Relaxed structures from a DFT study of Sb on N's site in Si3N4 (P63/m)

They can include metastable forms and reference structures, such as a clean host or a free molecule. Learned potentials proposed many of the starting structures, and made any amorphous part.

A periodic cell (N95SbSi72, charge -2), relaxed in HSE06:
168
Lattice="0 -13.173 0 11.4082 -6.5865 0 -3.8027 6.5865 11.6245" pbc="T T T"
Si 8.938 -7.893 0.249
Si 11.119 -17.023 0.713
N 8.623 -15.352 0.72
Si 5.412 -14.711 0.707
Si 10.01 -14.304 0.731
N 5.219 -12.982 0.707
N 8.964 -11.235 0.722
N 1.358 -11.125 0.73
Si 7.396 -10.507 0.722
N 4.771 -8.776 0.733
N 7.522 -8.803 0.693
N -0.006 -8.734 0.719
Si 1.595 -8.128 0.734
Si 6.165 -7.756 0.714
N 1.486 -6.408 0.73
N 5.195 -4.614 0.727
Si 3.612 -3.919 0.731
N 0.991 -2.234 0.737
N 3.806 -2.203 0.723
Si 2.407 -1.184 0.736
Sb 10.759 -6.709 1.186
Si 7.84 -15.853 2.179
N 6.249 -15.144 2.16
N 2.44 -13.381 2.178
N 9.988 -13.363 2.182
Si 5.175 -12.024 2.157
Si 2.182 -11.65 2.176
Si 9.828 -11.602 2.191
N 3.787 -10.991 2.175
N 6.573 -11.001 2.169
Si 3.997 -9.277 2.19
N 2.417 -8.573 2.2
N 6.183 -6.799 2.168
Si 1.441 -5.476 2.18
Si 6.022 -5.072 2.182
N 0.064 -4.493 2.171
N 2.817 -4.421 2.183
N 7.602 -4.393 2.214
N 10.32 -17.313 2.263
Si 9.039 -5.38 2.267
Si 0.204 -2.782 2.265
N 10.027 -8.987 2.481
N 8.622 -15.32 3.641
Si 5.415 -14.688 3.601
Si 10.027 -14.298 3.636
N 5.219 -12.965 3.608
N 1.357 -11.191 3.639
Si 7.396 -10.501 3.619
N 4.815 -8.758 3.629
Si 6.235 -7.746 3.63
N 1.473 -6.381 3.649
N 5.184 -4.617 3.636
Si 3.604 -3.905 3.637
N 3.831 -2.192 3.621
Si 2.444 -1.162 3.635
N 8.934 -11.29 3.656
Si -0.209 -10.42 3.68
N 7.592 -8.79 3.657
N 0.022 -8.719 3.705
Si 9.218 -8.157 3.662
Si 1.613 -8.095 3.658
N 8.983 -6.39 3.729
N 1.098 -2.229 3.666
N 6.241 -1.965 5.048
Si 5.186 -12.007 5.051
Si 2.204 -11.649 5.083
N 3.798 -10.975 5.067
N 6.575 -10.977 5.073
Si 4.023 -9.262 5.086
N 2.441 -8.562 5.105
N -1.396 -6.79 5.109
N 6.182 -6.786 5.083
Si 1.382 -5.419 5.085
Si 8.988 -5.43 5.137
Si -1.602 -5.072 5.092
Si 6.019 -5.061 5.088
N -0.008 -4.391 5.081
N 2.792 -4.409 5.087
N 7.607 -4.379 5.115
Si 0.197 -2.666 5.085
Si 7.825 -2.667 5.084
N 2.389 -0.201 5.084
N -1.022 2.203 5.121
N -1.365 -1.941 5.168
N 8.634 -15.349 6.539
N 5.215 -12.956 6.484
N 1.377 -11.199 6.544
N 8.972 -11.203 6.542
Si 7.399 -10.469 6.515
N 4.828 -8.759 6.535
N 7.615 -8.757 6.533
Si 1.598 -8.104 6.547
Si 6.228 -7.734 6.535
N 1.41 -6.38 6.535
N 5.172 -4.615 6.536
Si 3.59 -3.904 6.536
N 1.022 -2.19 6.55
N 3.799 -2.186 6.51
Si 5.392 -1.507 6.478
Si 2.411 -1.156 6.536
Si -0.208 -10.492 6.565
N 0.009 -8.778 6.572
Si 9.205 -8.081 6.578
Si -1.374 -7.742 6.551
N 9.016 -6.359 6.599
Si 5.218 -11.998 7.937
N 6.222 -1.997 7.891
N 3.81 -10.978 7.967
N 6.584 -10.938 7.95
Si 4.023 -9.266 7.988
N 2.436 -8.557 7.992
N -1.419 -6.795 8.006
N 6.186 -6.79 7.987
Si 1.375 -5.437 7.989
Si -1.613 -5.069 8
Si 6.004 -5.067 7.992
N -0.014 -4.405 7.991
N 2.772 -4.411 7.981
N 7.598 -4.389 8.015
Si 0.203 -2.689 7.992
Si 7.805 -2.673 7.982
N -1.371 -1.971 8.019
N 2.368 -0.204 7.988
Si -2.421 1.171 8.033
Si 2.222 1.523 7.994
N -1.014 2.187 8.018
Si 5.381 -1.52 9.328
N 5.326 0.205 9.307
Si 7.364 -10.458 9.43
N 4.818 -8.771 9.439
N 7.612 -8.747 9.417
Si 6.214 -7.738 9.444
N 1.413 -6.394 9.439
N 5.145 -4.656 9.431
N -2.457 -4.616 9.445
Si 3.583 -3.91 9.437
N 1.006 -2.209 9.447
N 3.773 -2.189 9.386
Si 2.388 -1.164 9.436
N 1.392 1.987 9.446
N -2.794 4.4 9.444
N 0.001 -8.774 9.464
Si 1.607 -8.122 9.452
Si -1.398 -7.748 9.459
Si -2.209 -1.515 9.458
N -2.367 0.209 9.468
Si -0.197 2.681 9.463
N 6.139 -2.209 10.686
N 6.508 -10.857 10.846
N 3.838 -11.078 10.913
Si 4.055 -9.356 10.896
N 2.451 -8.605 10.89
N -1.444 -6.797 10.917
N 6.18 -6.791 10.891
Si 1.376 -5.44 10.887
Si -1.628 -5.059 10.906
Si 6 -5.064 10.894
N -0.018 -4.415 10.894
N 2.774 -4.419 10.886
N 7.614 -4.439 10.907
Si 0.192 -2.698 10.897
Si 7.764 -2.721 10.881
N -1.385 -1.995 10.9
N 2.274 -0.227 10.884
Si 5.255 0.946 10.945
Si -2.401 1.141 10.921
Si 2.23 1.5 10.898
N -1.004 2.172 10.909

A periodic cell (N95SbSi72, charge -1, net moment 1 μB), relaxed in HSE06:
168
Lattice="0 -13.173 0 11.4082 -6.5865 0 -3.8027 6.5865 11.6245" pbc="T T T"
Si 10.456 -16.862 0.726
N 8.637 -15.36 0.725
Si 5.407 -14.693 0.727
Si 2.494 -14.313 0.73
Si 9.974 -14.217 0.716
N 5.227 -12.966 0.723
Sb 0.529 -12.118 0.73
N 8.983 -11.174 0.71
Si 7.384 -10.503 0.713
N 4.797 -8.771 0.728
N 7.597 -8.794 0.728
N -0.128 -8.723 0.721
Si 1.5 -8.15 0.725
Si 9.189 -8.101 0.73
Si 6.214 -7.759 0.735
N 1.379 -6.4 0.729
N 8.954 -6.387 0.731
N 5.12 -4.664 0.742
Si 3.571 -3.916 0.741
N 1.084 -2.188 0.729
N 3.836 -2.222 0.732
Si 7.805 -15.858 2.203
N 6.235 -15.126 2.182
N 9.958 -13.327 2.186
Si 5.18 -12.032 2.183
Si 9.817 -11.604 2.166
N 3.802 -10.978 2.211
N 6.583 -11.006 2.163
Si 3.984 -9.263 2.179
N 2.375 -8.597 2.167
N 10.048 -8.548 2.177
N 6.174 -6.809 2.18
Si 1.371 -5.436 2.176
Si 8.932 -5.363 2.17
Si 5.967 -5.09 2.182
N 0.008 -4.371 2.17
N 2.769 -4.414 2.195
N 7.516 -4.379 2.181
Si 0.239 -2.652 2.177
N 2.631 -13.445 2.266
Si 2.245 -11.725 2.343
N 10.128 -17.348 2.467
N 8.577 -15.278 3.648
Si 5.408 -14.699 3.646
Si 10.011 -14.311 3.624
N 5.232 -12.974 3.644
N 8.985 -11.168 3.612
Si 7.391 -10.489 3.604
N 4.803 -8.756 3.627
N 7.604 -8.777 3.617
Si 1.582 -8.105 3.636
Si 9.197 -8.083 3.624
Si 6.218 -7.745 3.631
N 1.414 -6.378 3.628
N 8.994 -6.369 3.629
N 5.155 -4.66 3.643
Si 3.591 -3.943 3.649
N 1.039 -2.16 3.64
Si -0.222 -10.464 3.734
N -0.005 -8.748 3.672
N 3.841 -2.248 3.694
Si 2.486 -1.196 3.685
N 1.367 -11.21 3.762
N 6.584 -10.993 5.044
Si -1.582 -5.056 5.046
Si 5.19 -12.023 5.092
N 3.809 -10.983 5.115
Si 4.013 -9.265 5.086
N 2.432 -8.555 5.082
N -1.401 -6.778 5.073
N 6.198 -6.793 5.081
Si 1.377 -5.433 5.083
Si 8.995 -5.423 5.084
Si 6.023 -5.069 5.081
N 0.007 -4.381 5.065
N 2.778 -4.42 5.1
N 7.609 -4.381 5.082
Si 0.216 -2.662 5.084
Si 7.813 -2.663 5.095
N -1.366 -1.951 5.078
N 6.227 -1.974 5.107
N 2.425 -0.22 5.129
Si 2.219 -11.667 5.172
N -1.011 2.172 5.181
N 8.625 -15.337 6.542
N 5.214 -12.968 6.545
N 8.99 -11.195 6.477
Si 7.404 -10.495 6.478
N 0.005 -8.792 6.539
N 4.826 -8.756 6.53
N 7.613 -8.779 6.509
Si 1.591 -8.113 6.533
Si 9.199 -8.097 6.531
Si -1.369 -7.746 6.514
Si 6.232 -7.738 6.532
N 1.408 -6.387 6.53
N 8.999 -6.378 6.544
N 5.181 -4.611 6.528
Si 3.595 -3.914 6.541
N 1.021 -2.176 6.546
N 1.386 -11.211 6.613
Si -0.201 -10.509 6.599
N 3.807 -2.203 6.569
Si 5.394 -1.517 6.555
Si 2.431 -1.164 6.573
N 6.595 -10.992 7.896
Si -1.587 -5.078 7.915
Si 5.201 -12.011 8.003
N 3.814 -10.971 8.018
Si 4.017 -9.252 7.983
N 2.431 -8.562 7.976
N -1.376 -6.803 7.959
N 6.196 -6.774 7.975
Si 1.385 -5.437 7.981
Si 6.016 -5.051 7.979
N 0.005 -4.396 7.965
N 2.784 -4.412 7.989
N 7.606 -4.377 7.992
Si 0.205 -2.678 7.992
Si 7.821 -2.659 7.998
N -1.372 -1.961 7.987
N 6.235 -1.958 8.007
N 2.402 -0.214 8.02
Si -2.432 1.155 7.996
Si 2.23 1.511 8.044
N -1.03 2.164 8.027
Si 7.384 -10.459 9.343
N -2.436 -4.62 9.324
N 0.041 -8.836 9.4
N 4.777 -8.69 9.426
N 7.599 -8.743 9.39
Si 1.608 -8.114 9.435
Si -1.315 -7.784 9.399
Si 6.207 -7.719 9.43
N 1.43 -6.388 9.427
N 5.18 -4.585 9.424
Si 3.588 -3.906 9.439
Si -2.222 -1.514 9.436
N -2.764 4.428 9.442
N 0.999 -2.173 9.453
N 3.801 -2.195 9.463
Si 5.393 -1.499 9.46
Si 2.416 -1.164 9.466
N -2.397 0.21 9.453
N 5.199 0.216 9.458
N 1.355 1.925 9.473
Si -0.211 2.642 9.466
N 6.326 -10.758 10.611
Si -1.558 -5.139 10.742
N -1.171 -6.858 10.818
Si 5.132 -11.949 10.917
N 3.715 -10.966 10.911
Si 4.005 -9.272 10.873
N 2.435 -8.539 10.898
N 6.155 -6.74 10.87
Si 1.377 -5.445 10.887
Si 6.013 -5.016 10.876
N -0.001 -4.391 10.869
N 2.781 -4.421 10.886
N 7.612 -4.37 10.895
Si 0.18 -2.677 10.901
N -1.429 -2.008 10.906
N 6.244 -1.963 10.907
N 2.373 -0.224 10.916
Si -2.434 1.151 10.907
Si 2.167 1.495 10.929
N -1.034 2.171 10.914
Si -3.564 3.935 10.904

A periodic cell (N95SbSi72, charge +4), relaxed in HSE06:
168
Lattice="0 -13.173 0 11.4082 -6.5865 0 -3.8027 6.5865 11.6245" pbc="T T T"
N 1.031 -2.106 0.641
N 8.626 -15.352 0.728
Si 5.438 -14.683 0.734
Si 10.023 -14.327 0.73
N 5.172 -12.977 0.727
N 1.341 -11.23 0.717
N 9.015 -11.15 0.712
Si -0.24 -10.48 0.731
Si 7.387 -10.539 0.724
N -0.008 -8.784 0.723
N 4.8 -8.759 0.728
N 7.561 -8.805 0.698
Si 1.601 -8.177 0.746
Si 6.175 -7.737 0.726
N 9.038 -6.377 0.7
N 5.125 -4.661 0.716
N 3.833 -2.199 0.719
Si 2.562 -14.256 0.763
Si 9.078 -8.104 0.789
N 1.482 -6.44 0.752
Si 3.607 -3.895 0.786
N 10.041 -8.538 2.143
N 0.02 -4.391 2.123
N 10.383 -17.587 2.178
Si 7.82 -15.852 2.185
N 6.235 -15.151 2.183
N 2.389 -13.362 2.19
N 10.004 -13.371 2.172
Si 5.176 -12.024 2.186
Si 9.823 -11.651 2.175
Si 2.203 -11.627 2.195
N 3.799 -10.983 2.171
N 6.592 -11.021 2.171
Si 4.014 -9.272 2.194
N 2.418 -8.607 2.196
N 6.205 -6.8 2.173
Si 1.391 -5.453 2.195
Si 8.984 -5.415 2.205
Si 6 -5.082 2.188
N 2.758 -4.378 2.185
N 7.592 -4.402 2.155
Si 0.2 -2.687 2.179
N 8.627 -15.358 3.634
Si 5.396 -14.694 3.637
Si 10.024 -14.327 3.629
N 5.203 -12.974 3.631
N 1.362 -11.207 3.639
N 8.996 -11.187 3.618
Si -0.217 -10.493 3.639
Si 7.398 -10.507 3.626
N -0.007 -8.781 3.631
N 4.826 -8.77 3.635
N 7.612 -8.787 3.603
Si 1.589 -8.122 3.643
Si 9.193 -8.107 3.644
Si 6.224 -7.749 3.636
N 1.42 -6.39 3.634
N 9.016 -6.385 3.628
N 5.169 -4.622 3.63
N 1.012 -2.169 3.605
N 3.8 -2.193 3.628
Si 2.423 -1.153 3.648
Si 3.59 -3.907 3.655
Si 5.18 -12.018 5.077
Si 2.206 -11.654 5.092
N 3.798 -10.982 5.094
N 6.587 -11.004 5.074
Si 4.013 -9.265 5.09
N 2.425 -8.568 5.091
N -1.419 -6.79 5.079
N 6.198 -6.795 5.083
Si 1.383 -5.438 5.089
Si 8.985 -5.435 5.088
Si -1.59 -5.064 5.077
Si 6.013 -5.072 5.086
N 0.004 -4.395 5.067
N 2.783 -4.41 5.096
N 7.605 -4.396 5.093
Si 0.215 -2.682 5.078
Si 7.818 -2.681 5.087
N -1.369 -1.975 5.075
N 6.234 -1.975 5.089
N 2.391 -0.209 5.093
N -1.03 2.18 5.085
N 5.213 -12.971 6.539
N 1.359 -11.211 6.548
N 8.975 -11.199 6.528
Si -0.217 -10.49 6.523
Si 7.39 -10.496 6.521
N 4.825 -8.771 6.544
N 7.601 -8.783 6.531
Si 1.593 -8.109 6.536
Si 9.195 -8.123 6.528
Si -1.383 -7.738 6.521
Si 6.221 -7.742 6.535
N 1.402 -6.387 6.539
N 9.025 -6.391 6.538
N 5.192 -4.606 6.545
Si 3.597 -3.92 6.545
N 1.026 -2.184 6.53
Si 5.392 -1.517 6.522
Si 2.424 -1.162 6.539
N 8.614 -15.342 6.561
N -0.006 -8.778 6.552
N 3.811 -2.2 6.564
Si 5.181 -12 7.961
N 3.789 -10.988 8.021
N 6.583 -11.002 7.984
Si 4.017 -9.264 7.989
N 2.43 -8.566 7.992
N -1.417 -6.775 7.98
N 6.204 -6.786 7.995
Si 1.374 -5.439 7.983
Si 6.019 -5.068 7.99
Si -1.599 -5.04 7.974
N -0.002 -4.397 7.997
N 2.79 -4.433 7.998
N 7.624 -4.392 8.042
Si 0.214 -2.686 7.974
Si 7.805 -2.688 7.988
N -1.382 -2.019 7.972
N 6.238 -1.952 8.024
N 2.402 -0.213 8
Si -2.413 1.133 7.978
Si 2.197 1.506 7.987
N -1.048 2.209 7.992
Si 7.366 -10.481 9.432
N 4.824 -8.766 9.446
N 7.598 -8.784 9.442
Si 1.635 -8.096 9.439
Si -1.241 -7.67 9.406
Si 6.22 -7.741 9.438
N 1.369 -6.39 9.443
Si 3.585 -3.953 9.445
N 0.998 -2.173 9.441
Si -2.201 -1.59 9.423
Si 5.276 -1.518 9.378
Si 2.373 -1.15 9.447
N -2.322 0.145 9.419
Si -0.197 2.692 9.39
N 0.029 -8.786 9.456
N -2.461 -4.642 9.451
N 5.212 -4.565 9.454
N 3.759 -2.219 9.471
N 5.236 0.21 9.467
N 1.321 1.926 9.459
N -2.772 4.479 9.527
Si 5.1 -11.953 10.896
N 3.744 -10.951 10.899
N 6.542 -10.983 10.894
Si 4.015 -9.235 10.899
N 2.437 -8.539 10.899
N -1.386 -6.762 10.897
N 6.211 -6.789 10.896
Si 1.38 -5.445 10.897
Si 6.009 -5.075 10.895
Si -1.569 -4.986 10.896
N 2.797 -4.454 10.897
N 7.657 -4.498 10.895
N 0.019 -4.384 10.897
Si 0.213 -2.673 10.897
N -1.394 -2.03 10.896
Sb 7.484 -0.6 10.896
N 2.399 -0.206 10.899
Si -2.456 0.942 10.898
Si 2.177 1.509 10.9
N -1.218 2.359 10.9
Si -2.72 3.385 10.897

A periodic cell (N95SbSi72, charge +3, net moment 1 μB), relaxed in HSE06:
168
Lattice="0 -13.173 0 11.4082 -6.5865 0 -3.8027 6.5865 11.6245" pbc="T T T"
N 8.682 -15.379 0.723
Si 5.948 -14.353 0.725
Si 10.06 -14.326 0.726
Si 1.732 -13.864 0.717
N 5.412 -12.768 0.717
N 1.36 -11.219 0.723
N 8.949 -11.228 0.724
Si -0.238 -10.498 0.726
Si 7.394 -10.475 0.718
N 0.007 -8.801 0.732
N 7.609 -8.775 0.714
N 4.815 -8.712 0.725
Si 1.588 -8.137 0.727
Si 9.185 -8.114 0.717
Si 6.244 -7.739 0.72
N 1.346 -6.422 0.723
N 9.051 -6.393 0.723
N 5.218 -4.8 0.721
Si 3.546 -4.551 0.728
N 0.817 -2.094 0.72
Sb 3.778 -2.178 0.985
N 10.398 -17.595 2.188
Si 7.947 -15.893 2.203
N 6.445 -15.013 2.21
N 10.003 -13.389 2.186
N 2.203 -13.267 2.221
Si 5.218 -11.909 2.203
Si 9.773 -11.674 2.181
Si 2.208 -11.506 2.218
N 3.812 -10.931 2.172
N 6.602 -10.915 2.203
Si 4.025 -9.206 2.185
N 2.419 -8.561 2.189
N 9.986 -8.572 2.195
N 6.242 -6.821 2.196
Si 1.265 -5.54 2.214
Si 9.014 -5.46 2.183
Si 6.082 -5.121 2.203
N 2.786 -4.711 2.235
N -0.03 -4.413 2.169
N 7.636 -4.406 2.172
Si 0.119 -2.714 2.213
N 3.8 -2.207 3.261
Si 5.473 -14.634 3.596
N 5.184 -12.941 3.605
N 8.975 -11.215 3.64
N -0.002 -8.793 3.648
N 4.815 -8.74 3.644
N 9.029 -6.38 3.641
N 5.215 -4.603 3.617
Si 3.6 -4.029 3.603
N 1.012 -2.216 3.615
Si 2.341 -1.136 3.613
N 8.697 -15.394 3.663
Si 10.056 -14.323 3.656
N 1.377 -11.131 3.664
Si -0.235 -10.49 3.657
Si 7.411 -10.476 3.66
N 7.61 -8.774 3.674
Si 1.583 -8.143 3.662
Si 9.185 -8.1 3.657
Si 6.234 -7.749 3.656
N 1.314 -6.436 3.676
N 6.229 -1.966 5.047
Si 5.183 -12.004 5.091
Si 2.214 -11.637 5.093
N 3.803 -10.975 5.079
N 6.586 -10.998 5.089
Si 4.013 -9.255 5.095
N 2.424 -8.566 5.111
N -1.405 -6.796 5.106
N 6.198 -6.787 5.093
Si 1.36 -5.45 5.094
Si 8.991 -5.434 5.094
Si -1.595 -5.075 5.092
Si 6.03 -5.07 5.097
N -0.002 -4.397 5.085
N 2.785 -4.42 5.055
N 7.611 -4.391 5.084
Si 0.2 -2.689 5.1
Si 7.834 -2.684 5.086
N -1.369 -1.971 5.09
N 2.397 -0.213 5.051
N -1.018 2.173 5.108
N 3.804 -2.198 6.42
N 8.621 -15.345 6.54
N 5.203 -12.971 6.524
N 1.373 -11.212 6.542
N 8.98 -11.213 6.539
Si 7.397 -10.5 6.542
N 4.816 -8.757 6.542
N 7.606 -8.784 6.547
Si 9.196 -8.108 6.542
Si 6.225 -7.743 6.543
N 1.415 -6.384 6.549
N 9.019 -6.382 6.539
N 5.181 -4.607 6.529
Si 3.596 -3.918 6.513
N 1.027 -2.182 6.53
Si 5.396 -1.516 6.511
Si 2.42 -1.158 6.518
Si -0.211 -10.505 6.558
N 0 -8.786 6.607
Si 1.593 -8.109 6.562
Si -1.382 -7.744 6.555
Si 5.184 -12.019 7.979
N 3.803 -10.978 7.987
N 6.586 -11.008 7.984
Si 4.02 -9.265 7.99
N 2.418 -8.558 8.027
N -1.4 -6.803 8.021
N 6.191 -6.789 7.986
Si 1.384 -5.422 7.983
Si -1.587 -5.061 7.984
Si 6.013 -5.07 7.983
N 0.004 -4.39 7.991
N 2.786 -4.402 7.965
N 7.604 -4.392 7.99
Si 0.212 -2.672 7.985
Si 7.808 -2.682 7.975
N -1.368 -1.973 7.985
N 6.229 -1.971 7.962
N 2.402 -0.206 7.964
Si -2.431 1.146 7.987
Si 2.221 1.517 7.981
N -1.016 2.178 8.021
Si 7.376 -10.489 9.428
N 4.879 -8.801 9.419
Si 6.245 -7.737 9.429
N 5.173 -4.622 9.432
N -2.423 -4.55 9.414
Si 3.609 -3.888 9.402
N 1.018 -2.156 9.432
N 3.808 -2.186 9.363
Si -2.219 -1.547 9.427
Si 5.383 -1.512 9.404
Si 2.431 -1.163 9.409
N -2.469 0.164 9.412
N 5.22 0.205 9.43
N 7.603 -8.789 9.45
Si 1.619 -8.073 9.478
Si -1.414 -7.748 9.464
N 1.393 -6.357 9.461
N 1.401 1.976 9.453
Si -0.2 2.626 9.474
N -2.791 4.383 9.453
N 0.001 -8.789 9.706
Si 7.731 -2.71 10.847
Si 5.208 -12.043 10.888
N 3.829 -10.992 10.902
N 6.595 -11.011 10.892
Si 4.12 -9.302 10.872
N 2.597 -8.452 10.875
N 6.195 -6.8 10.896
N -1.562 -6.694 10.859
Si 1.417 -5.326 10.855
Si 5.972 -5.085 10.892
Si -1.588 -4.937 10.854
N 7.574 -4.409 10.906
N 0.011 -4.345 10.901
N 2.799 -4.325 10.857
Si 0.223 -2.622 10.891
N -1.38 -1.973 10.895
N 6.183 -1.986 10.865
N 2.441 -0.234 10.868
Si -2.524 1.069 10.866
Si 2.273 1.469 10.86
N -1.026 1.95 10.858

A periodic cell (N95SbSi72, charge +2), relaxed in HSE06:
168
Lattice="0 -13.173 0 11.4082 -6.5865 0 -3.8027 6.5865 11.6245" pbc="T T T"
Si 11.162 -17.101 0.723
N 8.621 -15.343 0.724
Si 5.427 -14.662 0.718
Si 2.512 -14.284 0.745
Si 10.03 -14.338 0.73
N 5.204 -12.953 0.719
N 1.354 -11.212 0.715
N 9.02 -11.17 0.716
Si 7.412 -10.498 0.724
N -0.009 -8.806 0.725
N 4.834 -8.76 0.731
N 7.628 -8.782 0.727
Si 1.601 -8.195 0.75
Si 6.233 -7.735 0.731
N 8.861 -6.326 0.742
N 5.122 -4.658 0.72
N 1.125 -2.25 0.699
N 3.838 -2.191 0.718
N 1.479 -6.458 0.761
Si 3.604 -3.886 0.786
Si 9.184 -8.06 0.858
N 0.018 -4.409 2.149
N 10.367 -17.596 2.179
Si 7.81 -15.831 2.181
N 6.234 -15.123 2.164
N 2.379 -13.369 2.181
N 10.011 -13.379 2.173
Si 5.189 -12.007 2.173
Si 9.825 -11.658 2.18
Si 2.205 -11.634 2.179
N 3.804 -10.979 2.168
N 6.601 -10.998 2.17
Si 4.03 -9.268 2.188
N 2.429 -8.605 2.201
N 6.194 -6.792 2.185
Si 1.393 -5.46 2.197
Si 8.938 -5.401 2.208
Si 5.99 -5.075 2.191
N 2.771 -4.402 2.191
N 7.564 -4.364 2.194
Si 0.22 -2.701 2.191
N 10.062 -8.544 2.261
N 8.63 -15.348 3.627
Si 5.393 -14.679 3.609
Si 10.031 -14.328 3.631
N 5.203 -12.959 3.617
N 1.362 -11.206 3.628
N 8.989 -11.201 3.625
Si -0.223 -10.502 3.628
Si 7.401 -10.496 3.63
N -0.003 -8.787 3.631
N 4.829 -8.764 3.638
N 7.613 -8.779 3.637
Si 1.592 -8.126 3.643
Si 6.228 -7.741 3.641
N 1.42 -6.395 3.641
N 8.992 -6.374 3.645
N 5.162 -4.62 3.64
N 1.033 -2.191 3.629
N 3.803 -2.189 3.616
Si 2.42 -1.153 3.639
Si 9.199 -8.098 3.69
Si 3.586 -3.903 3.654
N 6.238 -1.959 5.044
Si 5.175 -12.008 5.067
Si 2.203 -11.649 5.081
N 3.793 -10.972 5.076
N 6.585 -10.997 5.075
Si 4.014 -9.259 5.087
N 2.426 -8.562 5.095
N -1.41 -6.791 5.082
N 6.2 -6.789 5.09
Si 1.381 -5.434 5.09
Si 8.976 -5.431 5.096
Si -1.592 -5.066 5.083
Si 6.01 -5.067 5.091
N 0.001 -4.394 5.076
N 2.781 -4.407 5.097
N 7.6 -4.387 5.102
Si 0.218 -2.68 5.091
Si 7.818 -2.673 5.078
N -1.363 -1.969 5.116
N 2.386 -0.203 5.083
N -1.033 2.179 5.081
N 8.634 -15.36 6.54
N 5.187 -12.956 6.518
N 1.354 -11.208 6.534
N 8.974 -11.205 6.535
Si -0.221 -10.491 6.52
Si 7.386 -10.503 6.532
N -0.003 -8.778 6.548
N 4.823 -8.756 6.539
N 7.604 -8.787 6.547
Si 1.59 -8.1 6.537
Si -1.383 -7.74 6.528
Si 6.228 -7.741 6.539
N 1.406 -6.378 6.541
N 9.02 -6.393 6.545
N 5.184 -4.613 6.548
Si 3.598 -3.907 6.544
N 1.032 -2.185 6.54
N 3.81 -2.19 6.529
Si 5.395 -1.505 6.474
Si 2.424 -1.153 6.534
Si 9.199 -8.123 6.555
N 6.256 -1.954 7.903
Si 5.133 -11.982 7.955
N 6.567 -11.009 7.983
N 3.759 -10.947 7.975
Si 4.005 -9.242 7.983
N 2.426 -8.538 7.99
N -1.423 -6.784 7.987
N 6.208 -6.792 7.998
Si 1.388 -5.425 7.987
Si 6.02 -5.071 7.993
Si -1.597 -5.049 7.986
N 0.003 -4.396 7.994
N 2.798 -4.412 8
N 7.621 -4.406 8.028
Si 0.229 -2.685 7.99
Si 7.82 -2.697 7.979
N -1.37 -2.018 7.99
N 2.387 -0.205 7.987
Si -2.413 1.129 7.986
Si 2.186 1.514 7.98
N -1.036 2.187 7.985
Si 5.377 -1.466 9.304
Si 7.36 -10.514 9.44
N 0.032 -8.778 9.448
N 4.817 -8.755 9.44
N 7.597 -8.805 9.449
Si 1.623 -8.077 9.438
Si 6.227 -7.751 9.44
Si -1.292 -7.696 9.424
N 1.401 -6.368 9.442
N -2.448 -4.626 9.449
Si 3.609 -3.911 9.446
N 1.033 -2.175 9.446
N 3.824 -2.194 9.439
Si -2.202 -1.608 9.438
Si 2.43 -1.148 9.442
N -2.325 0.129 9.421
N 5.049 0.266 9.418
Si -0.199 2.7 9.389
N 5.216 -4.583 9.457
N 1.319 1.929 9.453
N -2.688 4.343 9.479
Si 5.054 -11.961 10.893
N 6.517 -10.997 10.893
N 3.718 -10.921 10.898
Si 4.004 -9.223 10.894
N 2.435 -8.514 10.891
N -1.349 -6.779 10.897
N 6.219 -6.801 10.897
Si 1.39 -5.419 10.893
Si 6.022 -5.081 10.898
Si -1.58 -5.034 10.895
N 7.672 -4.525 10.901
N 0.012 -4.383 10.894
N 2.804 -4.411 10.897
Si 0.234 -2.673 10.901
N -1.375 -2.019 10.905
Sb 7.168 -0.815 10.89
N 2.391 -0.204 10.899
Si -2.441 0.925 10.903
Si 2.171 1.51 10.899
N -1.188 2.32 10.9
Si -2.694 3.359 10.901
